Relaxed surfaces of HgHf (P21/m)

Miller indices refer to the conventional cell with roughly a = 3.3 Å, b = 3.3 Å, c = 24.9 Å, beta = 88.0°. A slab's termination, or an adsorbate's site, needn't be the most stable one. Unless it was free, the lattice is the bulk crystal's, which may come from another functional.

A (001) slab with O added as an adsorbate (24 Hf, 24 Hg and 1 O atoms), relaxed in r2SCAN with the first 24 atoms held:
49
Lattice="0 6.5585 0 -6.5519 -3.2793 0 0 0 37.608" pbc="T T F"
Hg -3.641 0.82 5.989
Hg -0.365 0.82 5.989
Hg -3.641 4.099 5.989
Hg -0.365 4.099 5.989
Hg -3.651 -0.82 8.598
Hg -3.651 2.459 8.598
Hg -0.375 2.459 8.598
Hg -0.375 5.739 8.598
Hf -5.288 -2.459 10.566
Hf -5.288 0.82 10.566
Hf -2.012 0.82 10.566
Hf -2.012 4.099 10.566
Hf -3.65 -0.82 12.6
Hf -3.65 2.459 12.6
Hf -0.374 2.459 12.6
Hf -0.374 5.739 12.6
Hg -5.288 -2.459 14.58
Hg -5.288 0.82 14.58
Hg -2.012 0.82 14.58
Hg -2.012 4.099 14.58
Hf -3.651 -0.82 16.547
Hf -3.651 2.459 16.547
Hf -0.375 2.459 16.547
Hf -0.375 5.739 16.547
Hf -5.289 -2.463 18.564
Hf -5.285 0.822 18.56
Hf -2.013 0.82 18.564
Hf -2.015 4.101 18.56
Hg -3.643 -0.819 20.53
Hg -3.655 2.463 20.54
Hg -0.381 2.452 20.524
Hg -0.372 5.748 20.545
Hf -5.28 -2.439 22.515
Hf -5.307 0.801 22.513
Hf -2.021 0.829 22.514
Hf -1.996 4.092 22.525
Hf -3.661 2.482 24.504
Hf -3.658 -0.776 24.55
Hf -0.353 5.808 24.606
Hf -0.382 2.272 24.688
O -0.386 0.711 25.913
Hg -5.481 0.821 26.517
Hg -1.918 4.007 26.477
Hg -2.659 1.001 27.017
Hg -4.691 -2.06 27.099
Hg -5.946 2.699 28.9
Hg -1.153 2.114 29.208
Hg -2.262 5.139 29.298
Hg -4.924 -0.091 29.686

A (001) slab (24 Hf and 24 Hg atoms), relaxed in r2SCAN with the first 24 atoms held:
48
Lattice="0 6.5585 0 -6.5519 -3.2793 0 0 0 37.608" pbc="T T F"
Hg -3.641 0.82 5.989
Hg -0.365 0.82 5.989
Hg -3.641 4.099 5.989
Hg -0.365 4.099 5.989
Hg -3.651 -0.82 8.598
Hg -3.651 2.459 8.598
Hg -0.375 2.459 8.598
Hg -0.375 5.739 8.598
Hf -5.288 -2.459 10.566
Hf -5.288 0.82 10.566
Hf -2.012 0.82 10.566
Hf -2.012 4.099 10.566
Hf -3.65 -0.82 12.6
Hf -3.65 2.459 12.6
Hf -0.374 2.459 12.6
Hf -0.374 5.739 12.6
Hg -5.288 -2.459 14.58
Hg -5.288 0.82 14.58
Hg -2.012 0.82 14.58
Hg -2.012 4.099 14.58
Hf -3.651 -0.82 16.547
Hf -3.651 2.459 16.547
Hf -0.375 2.459 16.547
Hf -0.375 5.739 16.547
Hf -5.288 -2.46 18.561
Hf -5.288 0.819 18.561
Hf -2.012 0.821 18.562
Hf -2.012 4.1 18.561
Hg -3.652 -0.819 20.54
Hg -3.647 2.46 20.538
Hg -0.372 2.46 20.537
Hg -0.376 5.74 20.538
Hf -5.289 -2.46 22.523
Hf -5.289 0.821 22.523
Hf -2.01 0.821 22.523
Hf -2.01 4.1 22.523
Hf -3.649 -0.819 24.568
Hf -3.649 2.46 24.56
Hf -0.371 2.46 24.569
Hf -0.375 5.74 24.571
Hg -5.281 -2.454 26.527
Hg -5.283 0.822 26.525
Hg -2.015 0.818 26.527
Hg -2.014 4.095 26.526
Hg -5.192 -0.804 29.147
Hg -2.106 -0.834 29.139
Hg -1.818 2.45 29.117
Hg -5.48 2.472 29.11
